Relaxed structures from a DFT study of the etch step (*Ge)2(*GeH)GeF + HF(g) → (*Ge)(*GeH)GeF2 + *GeH (HF breaking the Ge-Ge back bond) on Ge(100)-(2×1), with one H on each dimer atom

They can include metastable forms, forms that only their symmetry keeps from distorting, and reference structures, such as a clean host or a free molecule. Many lattices were held, and may come from another functional. Learned potentials proposed many of the starting structures, and made any amorphous part.

A slab (2 F, 56 Ge and 24 H atoms), relaxed in r2SCAN+rVV10 with the first 32 atoms held:
82
Lattice="11.3135 0 0 0 11.3135 0 0 0 25" pbc="T T F"
H 3.677 0.849 6.007
H 9.331 0.846 6
H 4.808 1.98 6.007
H 10.467 1.982 6
H 0.846 3.674 6
H 6.505 3.677 6.007
H 1.982 4.811 6
H 7.637 4.808 6.007
H 3.674 6.503 6
H 9.334 6.505 6.007
H 4.811 7.639 6
H 10.465 7.637 6.007
H 0.849 9.334 6.007
H 6.503 9.331 6
H 1.98 10.465 6.007
H 7.639 10.467 6
Ge 2.828 0 6.937
Ge 8.485 0 6.937
Ge 0 2.828 6.937
Ge 5.657 2.828 6.937
Ge 2.828 5.657 6.937
Ge 8.485 5.657 6.937
Ge 0 8.485 6.937
Ge 5.657 8.485 6.937
Ge 1.414 1.414 8.352
Ge 7.071 1.414 8.352
Ge 4.243 4.243 8.352
Ge 9.899 4.243 8.352
Ge 1.414 7.071 8.352
Ge 7.071 7.071 8.352
Ge 4.243 9.899 8.352
Ge 9.899 9.899 8.352
Ge 11.293 0.021 9.764
Ge 8.515 2.801 9.763
Ge 2.803 2.855 9.761
Ge 0.017 5.636 9.761
Ge 5.636 5.678 9.763
Ge 2.851 8.463 9.764
Ge 8.461 8.509 9.764
Ge 5.678 11.293 9.758
Ge 4.239 1.412 11.086
Ge 7.077 4.24 11.089
Ge 9.901 7.076 11.097
Ge 1.414 9.898 11.099
Ge 9.905 1.413 11.268
Ge 1.41 4.248 11.257
Ge 4.243 7.07 11.263
Ge 7.071 9.909 11.259
Ge 5.663 2.819 12.449
Ge 2.829 0.003 12.463
Ge 8.488 5.654 12.464
Ge 0.007 8.481 12.47
Ge 0.01 2.83 12.728
Ge 2.812 5.669 12.722
Ge 5.648 8.504 12.718
Ge 8.489 11.311 12.731
Ge 1.501 1.336 14.027
Ge 6.99 1.488 14.024
Ge 4.282 4.141 13.981
Ge 9.835 4.331 14.028
Ge 7.172 7.041 14.008
Ge 1.34 7.157 14.043
Ge 9.989 9.82 14.026
Ge 4.157 9.986 14.028
Ge 6.207 5.1 15.134
Ge 5.128 0.532 15.292
Ge 3.362 2.299 15.296
Ge 7.983 3.337 15.285
Ge 10.798 6.186 15.305
Ge 9.034 7.958 15.3
Ge 2.306 9.016 15.305
Ge 0.539 10.786 15.289
F 3.146 5.848 16.511
H 5.513 0.151 16.74
H 2.986 2.702 16.737
H 4.062 5.766 16.75
H 8.625 8.341 16.74
H 0.147 11.176 16.733
H 8.297 3.014 16.762
F 5.641 5.55 16.805
H 11.165 5.801 16.753
H 2.684 8.663 16.756

A slab (2 F, 56 Ge and 24 H atoms), relaxed in r2SCAN+rVV10 with the first 32 atoms held:
82
Lattice="11.3135 0 0 0 11.3135 0 0 0 25" pbc="T T F"
H 3.677 0.849 6.007
H 9.331 0.846 6
H 4.808 1.98 6.007
H 10.467 1.982 6
H 0.846 3.674 6
H 6.505 3.677 6.007
H 1.982 4.811 6
H 7.637 4.808 6.007
H 3.674 6.503 6
H 9.334 6.505 6.007
H 4.811 7.639 6
H 10.465 7.637 6.007
H 0.849 9.334 6.007
H 6.503 9.331 6
H 1.98 10.465 6.007
H 7.639 10.467 6
Ge 2.828 0 6.937
Ge 8.485 0 6.937
Ge 0 2.828 6.937
Ge 5.657 2.828 6.937
Ge 2.828 5.657 6.937
Ge 8.485 5.657 6.937
Ge 0 8.485 6.937
Ge 5.657 8.485 6.937
Ge 1.414 1.414 8.352
Ge 7.071 1.414 8.352
Ge 4.243 4.243 8.352
Ge 9.899 4.243 8.352
Ge 1.414 7.071 8.352
Ge 7.071 7.071 8.352
Ge 4.243 9.899 8.352
Ge 9.899 9.899 8.352
Ge 11.293 0.022 9.763
Ge 8.508 2.806 9.767
Ge 2.801 2.857 9.761
Ge 0.019 5.635 9.76
Ge 5.636 5.678 9.765
Ge 2.853 8.461 9.762
Ge 8.46 8.508 9.76
Ge 5.677 11.295 9.761
Ge 4.237 1.418 11.09
Ge 7.071 4.244 11.101
Ge 9.898 7.073 11.092
Ge 1.414 9.896 11.091
Ge 9.899 1.412 11.266
Ge 1.407 4.244 11.26
Ge 4.242 7.067 11.265
Ge 7.069 9.899 11.255
Ge 2.826 0.001 12.458
Ge 5.651 2.828 12.466
Ge 8.491 5.656 12.471
Ge 11.31 8.486 12.461
Ge 0.002 2.83 12.73
Ge 2.808 5.667 12.725
Ge 5.653 8.491 12.721
Ge 8.485 11.302 12.719
Ge 1.492 1.327 14.022
Ge 6.987 1.476 14.011
Ge 4.268 4.142 14.02
Ge 9.832 4.328 14.037
Ge 7.17 7.027 14.022
Ge 1.317 7.153 14.032
Ge 9.973 9.81 14.021
Ge 4.154 9.979 14.02
Ge 6.219 5.076 15.156
Ge 5.131 0.518 15.288
Ge 3.352 2.273 15.301
Ge 7.987 3.308 15.276
Ge 10.78 6.189 15.32
Ge 9.024 7.963 15.318
Ge 2.294 9.015 15.286
Ge 0.523 10.779 15.282
H 5.516 0.139 16.735
H 2.971 2.669 16.744
H 8.295 2.965 16.746
H 8.629 8.395 16.742
H 2.681 8.638 16.734
H 0.143 11.166 16.73
H 11.182 5.81 16.758
F 5.855 5.509 16.884
H 7.322 5.702 17.532
F 8.263 5.755 17.621

A slab (2 F, 56 Ge and 24 H atoms), relaxed in r2SCAN+rVV10 with the first 32 atoms held:
82
Lattice="11.3135 0 0 0 11.3135 0 0 0 25" pbc="T T F"
H 3.677 0.849 6.007
H 9.331 0.846 6
H 4.808 1.98 6.007
H 10.467 1.982 6
H 0.846 3.674 6
H 6.505 3.677 6.007
H 1.982 4.811 6
H 7.637 4.808 6.007
H 3.674 6.503 6
H 9.334 6.505 6.007
H 4.811 7.639 6
H 10.465 7.637 6.007
H 0.849 9.334 6.007
H 6.503 9.331 6
H 1.98 10.465 6.007
H 7.639 10.467 6
Ge 2.828 0 6.937
Ge 8.485 0 6.937
Ge 0 2.828 6.937
Ge 5.657 2.828 6.937
Ge 2.828 5.657 6.937
Ge 8.485 5.657 6.937
Ge 0 8.485 6.937
Ge 5.657 8.485 6.937
Ge 1.414 1.414 8.352
Ge 7.071 1.414 8.352
Ge 4.243 4.243 8.352
Ge 9.899 4.243 8.352
Ge 1.414 7.071 8.352
Ge 7.071 7.071 8.352
Ge 4.243 9.899 8.352
Ge 9.899 9.899 8.352
Ge 11.293 0.02 9.764
Ge 8.512 2.8 9.762
Ge 2.805 2.852 9.764
Ge 0.021 5.635 9.757
Ge 5.635 5.678 9.763
Ge 2.849 8.463 9.764
Ge 8.459 8.51 9.762
Ge 5.678 11.296 9.76
Ge 4.238 1.412 11.096
Ge 7.072 4.238 11.088
Ge 9.904 7.075 11.086
Ge 1.416 9.901 11.099
Ge 9.9 1.409 11.267
Ge 1.408 4.243 11.258
Ge 4.243 7.072 11.263
Ge 7.064 9.903 11.259
Ge 8.493 5.652 12.447
Ge 5.659 2.826 12.464
Ge 11.312 8.486 12.464
Ge 2.836 11.306 12.472
Ge 0.006 2.823 12.727
Ge 2.811 5.668 12.718
Ge 5.644 8.501 12.724
Ge 8.482 11.305 12.727
Ge 1.495 1.325 14.024
Ge 6.983 1.48 14.028
Ge 4.273 4.144 14.006
Ge 9.827 4.323 14.017
Ge 7.173 7.031 13.981
Ge 1.331 7.16 14.03
Ge 9.976 9.814 14.026
Ge 4.158 9.975 14.048
Ge 6.215 5.107 15.135
Ge 5.128 0.52 15.308
Ge 3.355 2.282 15.3
Ge 7.979 3.331 15.282
Ge 10.784 6.184 15.288
Ge 9.016 7.951 15.295
Ge 2.297 9.013 15.309
Ge 0.526 10.778 15.288
F 5.455 8.157 16.533
H 2.97 2.692 16.738
H 11.163 5.796 16.735
H 8.611 8.324 16.736
H 0.136 11.172 16.732
H 5.513 0.153 16.757
H 8.302 3.019 16.76
F 5.775 5.662 16.812
H 5.549 7.241 16.766
H 2.648 8.634 16.761

A slab (2 F, 56 Ge and 24 H atoms), relaxed in r2SCAN+rVV10 with the first 32 atoms held:
82
Lattice="11.3135 0 0 0 11.3135 0 0 0 25" pbc="T T F"
H 3.677 0.849 6.007
H 9.331 0.846 6
H 4.808 1.98 6.007
H 10.467 1.982 6
H 0.846 3.674 6
H 6.505 3.677 6.007
H 1.982 4.811 6
H 7.637 4.808 6.007
H 3.674 6.503 6
H 9.334 6.505 6.007
H 4.811 7.639 6
H 10.465 7.637 6.007
H 0.849 9.334 6.007
H 6.503 9.331 6
H 1.98 10.465 6.007
H 7.639 10.467 6
Ge 2.828 0 6.937
Ge 8.485 0 6.937
Ge 0 2.828 6.937
Ge 5.657 2.828 6.937
Ge 2.828 5.657 6.937
Ge 8.485 5.657 6.937
Ge 0 8.485 6.937
Ge 5.657 8.485 6.937
Ge 1.414 1.414 8.352
Ge 7.071 1.414 8.352
Ge 4.243 4.243 8.352
Ge 9.899 4.243 8.352
Ge 1.414 7.071 8.352
Ge 7.071 7.071 8.352
Ge 4.243 9.899 8.352
Ge 9.899 9.899 8.352
Ge 5.666 0.009 9.752
Ge 11.289 0.021 9.762
Ge 8.5 2.804 9.767
Ge 2.814 2.851 9.772
Ge 0.034 5.631 9.77
Ge 5.632 5.674 9.764
Ge 2.851 8.45 9.76
Ge 8.467 8.502 9.756
Ge 4.247 1.432 11.128
Ge 7.048 4.226 11.103
Ge 9.895 7.055 11.094
Ge 1.409 9.884 11.082
Ge 7.075 9.936 11.201
Ge 9.897 1.418 11.262
Ge 1.441 4.245 11.284
Ge 4.25 7.068 11.268
Ge 2.814 11.3 12.446
Ge 5.667 2.834 12.538
Ge 8.464 5.638 12.453
Ge 0 8.468 12.457
Ge 5.655 8.563 12.641
Ge 0.002 2.831 12.72
Ge 8.489 11.288 12.706
Ge 2.858 5.662 12.784
Ge 7.185 7.127 13.887
Ge 1.458 1.293 13.994
Ge 6.995 1.417 14.041
Ge 9.818 4.331 14.015
Ge 1.318 7.145 14.041
Ge 9.972 9.794 14.014
Ge 4.149 9.972 14.003
Ge 4.282 4.096 14.142
H 6.209 6.231 14.67
Ge 5.1 0.486 15.313
Ge 3.28 2.199 15.315
Ge 8.151 3.14 15.337
Ge 10.754 6.192 15.302
Ge 8.987 7.962 15.292
Ge 2.293 9.009 15.282
Ge 0.51 10.761 15.273
Ge 6.062 4.356 15.89
H 5.479 0.07 16.748
H 2.839 2.547 16.748
H 8.688 2.631 16.693
H 8.555 8.348 16.72
H 2.687 8.642 16.73
H 0.13 11.162 16.717
H 11.124 5.802 16.75
F 6.182 5.738 16.959
F 5.472 3.199 17.101

A slab (2 F, 56 Ge and 24 H atoms), relaxed in r2SCAN+rVV10 with the first 32 atoms held:
82
Lattice="11.3135 0 0 0 11.3135 0 0 0 25" pbc="T T F"
H 3.677 0.848 6.007
H 9.331 0.846 6
H 4.808 1.98 6.007
H 10.467 1.982 6
H 0.846 3.674 6
H 6.505 3.677 6.007
H 1.982 4.811 6
H 7.637 4.808 6.007
H 3.674 6.503 6
H 9.334 6.505 6.007
H 4.811 7.639 6
H 10.465 7.637 6.007
H 0.848 9.334 6.007
H 6.503 9.331 6
H 1.98 10.465 6.007
H 7.639 10.467 6
Ge 2.828 0 6.937
Ge 8.485 0 6.937
Ge 0 2.828 6.937
Ge 5.657 2.828 6.937
Ge 2.828 5.657 6.937
Ge 8.485 5.657 6.937
Ge 0 8.485 6.937
Ge 5.657 8.485 6.937
Ge 1.414 1.414 8.352
Ge 7.071 1.414 8.352
Ge 4.243 4.243 8.352
Ge 9.899 4.243 8.352
Ge 1.414 7.071 8.352
Ge 7.071 7.071 8.352
Ge 4.243 9.899 8.352
Ge 9.899 9.899 8.352
Ge 11.294 0.022 9.764
Ge 2.812 2.848 9.757
Ge 8.511 2.811 9.77
Ge 11.304 5.647 9.755
Ge 5.64 5.681 9.767
Ge 2.863 8.46 9.762
Ge 8.463 8.499 9.774
Ge 5.682 11.282 9.771
Ge 4.259 1.421 11.1
Ge 7.091 4.266 11.108
Ge 9.884 7.068 11.133
Ge 1.43 9.902 11.085
Ge 1.379 4.239 11.206
Ge 9.899 1.414 11.265
Ge 4.245 7.062 11.272
Ge 7.067 9.872 11.284
Ge 2.846 0 12.46
Ge 5.679 2.851 12.461
Ge 8.483 5.647 12.545
Ge 0.015 8.498 12.455
Ge 0.026 2.825 12.712
Ge 2.752 5.658 12.653
Ge 8.485 11.308 12.721
Ge 5.65 8.457 12.784
Ge 4.186 4.123 13.898
Ge 1.52 1.338 14.019
Ge 6.988 1.493 14.018
Ge 1.339 7.162 14.016
Ge 10.021 9.854 14.001
Ge 4.167 9.992 14.044
Ge 9.895 4.317 14.053
Ge 7.216 7.037 14.141
H 5.073 5.097 14.695
Ge 5.127 0.552 15.304
Ge 3.355 2.316 15.299
Ge 8.167 3.162 15.347
Ge 10.822 6.215 15.327
Ge 9.11 8.035 15.323
Ge 2.306 9.02 15.293
Ge 0.552 10.804 15.28
Ge 6.95 5.256 15.888
H 8.669 2.632 16.709
H 2.971 2.747 16.728
H 2.676 8.63 16.742
H 0.15 11.187 16.722
H 5.516 0.18 16.752
H 11.239 5.836 16.762
H 8.754 8.484 16.753
F 5.584 5.157 16.981
F 8.127 5.839 17.086
